Relaxed surfaces of Ta9Zn2 (P-1)

Miller indices refer to the conventional cell with roughly a = 5.5 Å, b = 7.2 Å, c = 34.8 Å, alpha = 89.3°, beta = 89.1°, gamma = 78.0°. A slab's termination, or an adsorbate's site, needn't be the most stable one. Unless it was free, the lattice is the bulk crystal's, which may come from another functional.

A (001) slab (63 Ta and 14 Zn atoms), relaxed in r2SCAN:
77
Lattice="5.5214 0 0 1.6132 7.0784 0 0 0 47.2924" pbc="T T F"
Zn 4.157 0.27 6.798
Zn 1.099 0.38 7.426
Zn 2.675 2.325 7.482
Zn 5.297 2.763 7.594
Zn 1.997 4.894 7.559
Zn 4.571 5.324 7.637
Ta 4.102 0.708 9.689
Ta 1.135 2.071 9.833
Ta 3.637 3.516 9.776
Ta 6.142 4.94 9.873
Ta 3.21 6.331 9.852
Ta 2.627 1.384 12.057
Ta 5.142 2.805 12.075
Ta 2.149 4.216 12.087
Ta 4.676 5.635 12.093
Ta 1.674 7.058 12.06
Ta 4.106 0.683 14.407
Ta 1.103 2.085 14.39
Ta 3.631 3.479 14.404
Ta 6.186 4.951 14.398
Ta 3.194 6.347 14.394
Ta 2.598 1.387 16.7
Ta 5.158 2.812 16.708
Ta 2.148 4.218 16.728
Ta 4.66 5.62 16.705
Ta 1.698 7.048 16.707
Zn 4.102 0.682 19.012
Ta 1.091 2.102 19.014
Ta 3.633 3.533 19.01
Ta 6.184 4.905 19.011
Ta 3.207 6.334 19.013
Ta 2.598 1.389 21.323
Ta 5.157 2.809 21.32
Ta 2.148 4.216 21.301
Ta 4.658 5.623 21.323
Ta 1.695 7.043 21.321
Ta 4.101 0.676 23.627
Ta 1.098 2.081 23.627
Ta 3.626 3.469 23.627
Ta 6.19 4.962 23.627
Ta 3.196 6.349 23.627
Ta 2.598 1.389 25.931
Ta 5.157 2.808 25.933
Ta 4.657 5.623 25.931
Ta 1.695 7.042 25.932
Ta 2.147 4.215 25.953
Zn 4.101 0.68 28.242
Ta 1.091 2.101 28.24
Ta 3.633 3.532 28.243
Ta 6.183 4.904 28.243
Ta 3.206 6.333 28.241
Ta 5.158 2.811 30.546
Ta 2.148 4.217 30.526
Ta 4.66 5.619 30.548
Ta 1.698 7.046 30.547
Ta 2.597 1.386 30.554
Ta 4.107 0.682 32.847
Ta 3.631 3.478 32.85
Ta 1.103 2.084 32.864
Ta 6.186 4.951 32.856
Ta 3.195 6.346 32.86
Ta 2.627 1.384 35.197
Ta 5.142 2.805 35.179
Ta 2.149 4.216 35.166
Ta 4.677 5.635 35.162
Ta 1.674 7.058 35.194
Ta 1.135 2.072 37.42
Ta 6.14 4.942 37.382
Ta 3.212 6.331 37.403
Ta 3.636 3.514 37.478
Ta 4.106 0.708 37.563
Zn 4.565 5.314 39.618
Zn 5.295 2.762 39.661
Zn 1.999 4.873 39.691
Zn 1.075 0.373 39.824
Zn 2.672 2.31 39.769
Zn 4.137 0.262 40.456

A (001) slab (126 Ta and 28 Zn atoms), relaxed in r2SCAN:
154
Lattice="8.0857 0 0 -2.7481 9.6672 0 0 0 47.2924" pbc="T T F"
Zn 3.969 5.774 6.647
Zn 1.166 5.6 7.316
Zn -1.339 5.938 7.326
Zn 7.89 0.628 7.543
Zn 2.756 3.743 7.456
Zn 5.171 7.812 7.453
Zn 5.328 0.93 7.641
Zn 2.769 1.258 7.553
Zn -0.104 3.267 7.578
Zn 5.379 3.705 7.607
Zn 2.538 7.827 7.605
Zn -0.069 8.277 7.582
Ta 3.957 5.764 9.655
Ta 1.286 0.925 9.799
Ta 6.707 1.951 9.76
Ta 3.978 2.815 9.776
Ta 1.313 3.851 9.836
Ta 6.662 4.797 9.829
Ta 1.253 6.728 9.826
Ta -1.484 7.671 9.839
Ta 3.936 8.712 9.776
Ta 1.205 9.576 9.761
Ta 2.639 4.813 12.037
Ta 5.272 6.713 12.038
Ta 5.33 0.929 12.051
Ta 2.633 1.89 12.055
Ta -0.066 2.868 12.068
Ta 5.315 3.817 12.057
Ta -0.086 5.763 12.082
Ta 2.596 7.708 12.056
Ta -0.107 8.658 12.07
Ta 5.279 9.636 12.055
Ta 1.286 0.93 14.395
Ta 6.688 1.872 14.383
Ta 3.978 2.873 14.369
Ta 1.277 3.822 14.382
Ta 6.641 4.815 14.386
Ta 3.955 5.763 14.377
Ta 1.269 6.711 14.385
Ta -1.453 7.704 14.382
Ta 3.931 8.654 14.369
Ta 1.222 9.654 14.383
Ta 5.328 0.93 16.709
Ta 2.633 1.905 16.685
Ta -0.072 2.886 16.692
Ta 5.315 3.809 16.688
Ta 2.608 4.788 16.685
Ta -0.089 5.763 16.712
Ta 5.3 6.738 16.685
Ta 2.593 7.717 16.688
Ta -0.106 8.641 16.692
Ta 5.274 9.621 16.684
Zn 1.284 0.93 18.99
Ta 6.647 1.897 18.993
Ta 3.987 2.881 18.993
Ta 1.252 3.816 18.995
Ta 6.675 4.794 18.993
Zn 3.953 5.764 18.991
Ta 1.23 6.733 18.993
Ta -1.432 7.711 18.995
Ta 3.918 8.646 18.993
Ta 1.258 9.63 18.992
Ta 5.326 0.93 21.279
Ta 2.632 1.9 21.301
Ta -0.073 2.885 21.301
Ta 5.308 3.809 21.3
Ta 2.603 4.793 21.3
Ta -0.091 5.764 21.281
Ta 5.3 6.734 21.3
Ta 2.595 7.719 21.3
Ta -0.109 8.643 21.301
Ta 5.272 9.628 21.301
Ta 1.282 0.93 23.605
Ta 6.694 1.863 23.605
Ta 3.965 2.881 23.605
Ta 1.268 3.813 23.605
Ta 6.624 4.831 23.605
Ta 3.951 5.764 23.605
Ta 1.278 6.697 23.605
Ta -1.452 7.715 23.605
Ta 3.937 8.647 23.605
Ta 1.207 9.665 23.605
Ta 5.324 0.93 25.931
Ta 2.63 1.9 25.909
Ta -0.075 2.885 25.908
Ta 5.307 3.809 25.909
Ta 2.602 4.794 25.909
Ta -0.093 5.764 25.928
Ta 5.298 6.734 25.909
Ta 2.593 7.719 25.909
Ta -0.111 8.643 25.908
Ta 5.27 9.628 25.909
Zn 1.28 0.93 28.219
Ta 6.643 1.897 28.217
Ta 3.983 2.881 28.217
Ta 1.248 3.816 28.215
Ta 6.671 4.795 28.216
Zn 3.949 5.764 28.218
Ta 1.226 6.733 28.216
Ta -1.436 7.712 28.215
Ta 3.914 8.647 28.217
Ta 1.254 9.631 28.217
Ta 5.322 0.93 30.501
Ta 2.627 1.906 30.525
Ta -0.078 2.886 30.518
Ta 5.309 3.81 30.522
Ta 2.602 4.789 30.525
Ta -0.095 5.764 30.497
Ta 5.294 6.739 30.525
Ta 2.587 7.717 30.522
Ta -0.112 8.641 30.518
Ta 5.268 9.622 30.525
Ta 1.278 0.93 32.814
Ta 6.68 1.872 32.826
Ta 3.97 2.873 32.841
Ta 1.269 3.822 32.827
Ta 6.632 4.815 32.824
Ta 3.947 5.763 32.832
Ta 1.261 6.711 32.824
Ta -1.461 7.704 32.827
Ta 3.923 8.654 32.841
Ta 1.214 9.654 32.827
Ta -0.076 2.868 35.141
Ta -0.097 5.763 35.127
Ta -0.118 8.657 35.14
Ta 5.32 0.929 35.159
Ta 2.623 1.889 35.154
Ta 5.305 3.817 35.153
Ta 2.629 4.813 35.172
Ta 5.263 6.713 35.172
Ta 2.587 7.708 35.153
Ta 5.269 9.636 35.155
Ta 1.276 0.927 37.411
Ta 6.696 1.949 37.449
Ta 3.966 2.814 37.433
Ta 1.3 3.852 37.373
Ta 6.651 4.797 37.382
Ta 1.241 6.727 37.382
Ta -1.496 7.672 37.372
Ta 3.924 8.711 37.434
Ta 1.194 9.575 37.449
Ta 3.945 5.763 37.554
Zn 5.32 0.925 39.569
Zn -0.118 3.259 39.63
Zn 5.364 3.7 39.603
Zn 2.523 7.821 39.603
Zn -0.084 8.27 39.63
Zn 7.882 0.618 39.664
Zn 2.76 1.248 39.659
Zn 2.738 3.732 39.754
Zn 5.153 7.801 39.757
Zn 1.151 5.593 39.889
Zn -1.355 5.931 39.888
Zn 3.948 5.764 40.563
